Relaxed point defects in V3Ga2C (P4132)

Each is one defect in a periodic cell, named by the atoms that it adds and removes. Nearby atoms may have rearranged, and its site needn't be the most stable one. Unless it was free, the lattice is the bulk crystal's, which may come from another functional.

One interstitial Al atom (AlC16Ga32V48), relaxed in r2SCAN with the lattice free:
97
Lattice="-6.6539 -6.6476 -6.6452 -6.6561 -6.6358 6.6355 -6.6515 6.6334 -6.6333" pbc="T T T"
Ga -12.079 -1.171 -11.175
C -10.797 2.48 -10.773
Ga -10.431 -0.45 -9.514
V -11.369 -3.067 -9.174
Ga -15.357 -2.172 -8.814
V -13.002 -0.844 -8.6
V -13.57 -4.196 -8.045
Ga -11.193 1.164 -7.839
C -12.47 -2.526 -7.505
V -8.583 0.255 -7.477
Ga -9.583 -3.835 -7.15
Ga -16.125 -3.852 -7.125
Ga -9.56 2.859 -7.135
V -10.831 -1.418 -6.928
V -7.853 -2.115 -6.494
V -14.108 -1.95 -6.397
V -7.462 4.73 -6.371
Ga -12.85 0.442 -6.188
Ga -6.309 1.062 -6.219
Ga -12.86 -6.197 -6.15
C -15.798 -7.469 -5.812
V -11.937 -3.621 -5.822
C -9.204 -0.813 -5.811
Ga -7.886 -4.568 -5.475
Ga -14.508 -4.536 -5.428
Ga -8.066 2.234 -5.359
V -16.907 -5.8 -5.262
V -10.265 -5.846 -5.263
V -10.285 0.819 -5.263
V -9.722 -2.508 -4.704
Ga -12.108 -7.86 -4.514
Ga -12.089 -1.21 -4.537
V -8.022 -6.918 -4.191
C -10.813 -4.171 -4.169
V -7.984 -0.28 -4.215
V -14.688 -6.919 -4.143
Ga -5.321 -1.238 -3.919
Ga -13.746 -2.861 -3.815
Ga -7.143 -2.89 -3.839
Ga -7.055 3.795 -3.794
V -12.467 -5.264 -3.603
V -5.821 -5.258 -3.609
V -5.815 1.357 -3.624
V -9.144 -4.716 -3.061
V -15.797 -4.693 -3.035
V -9.165 1.905 -3.037
Ga -10.402 -7.131 -2.913
Ga -10.417 -0.466 -2.881
Ga -3.565 -0.378 -2.747
V -11.352 -9.699 -2.492
C -14.142 -5.795 -2.498
C -7.475 -5.824 -2.516
V -11.345 -3.045 -2.511
C -7.502 0.805 -2.516
V -4.713 -3.106 -2.416
Ga -15.47 -8.782 -2.195
Ga -15.379 -2.156 -2.12
Ga -8.76 -2.127 -2.131
V -13.07 -7.477 -1.955
V -13.006 -0.828 -1.955
V -6.425 -0.81 -1.818
V -13.575 -4.07 -1.451
V -13.592 -10.783 -1.408
V -6.943 -4.165 -1.39
Ga -11.144 -5.494 -1.236
Ga -11.187 1.194 -1.222
Ga -4.577 1.187 -1.186
V -8.566 -6.359 -0.853
C -12.472 -9.098 -0.807
C -12.446 -2.459 -0.841
C -5.841 -2.496 -0.805
V -8.607 0.278 -0.821
V -1.913 0.264 -0.832
V -10.435 -8.149 -0.459
Ga -9.527 -3.785 -0.472
V -10.783 -1.361 -0.295
V -4.17 -1.39 -0.251
V -7.504 -1.949 0.293
Ga -12.835 -12.805 0.43
Al -12.473 -7.732 0.558
V -11.874 -10.245 0.814
C -9.084 -7.466 0.842
V -5.281 -3.61 0.827
V -11.862 -3.472 0.845
C -2.49 -0.837 0.816
Ga -7.87 -4.536 1.188
V -10.303 -5.87 1.375
V -9.704 -9.132 1.91
V -9.68 -2.476 1.933
V -3.066 -2.484 1.917
V -8.002 -6.918 2.474
C -10.785 -4.17 2.46
C -4.172 -4.146 2.485
Ga -7.101 -2.877 2.848
V -5.818 -5.267 3.021
V -9.123 -4.692 3.559
C -7.464 -5.803 4.142
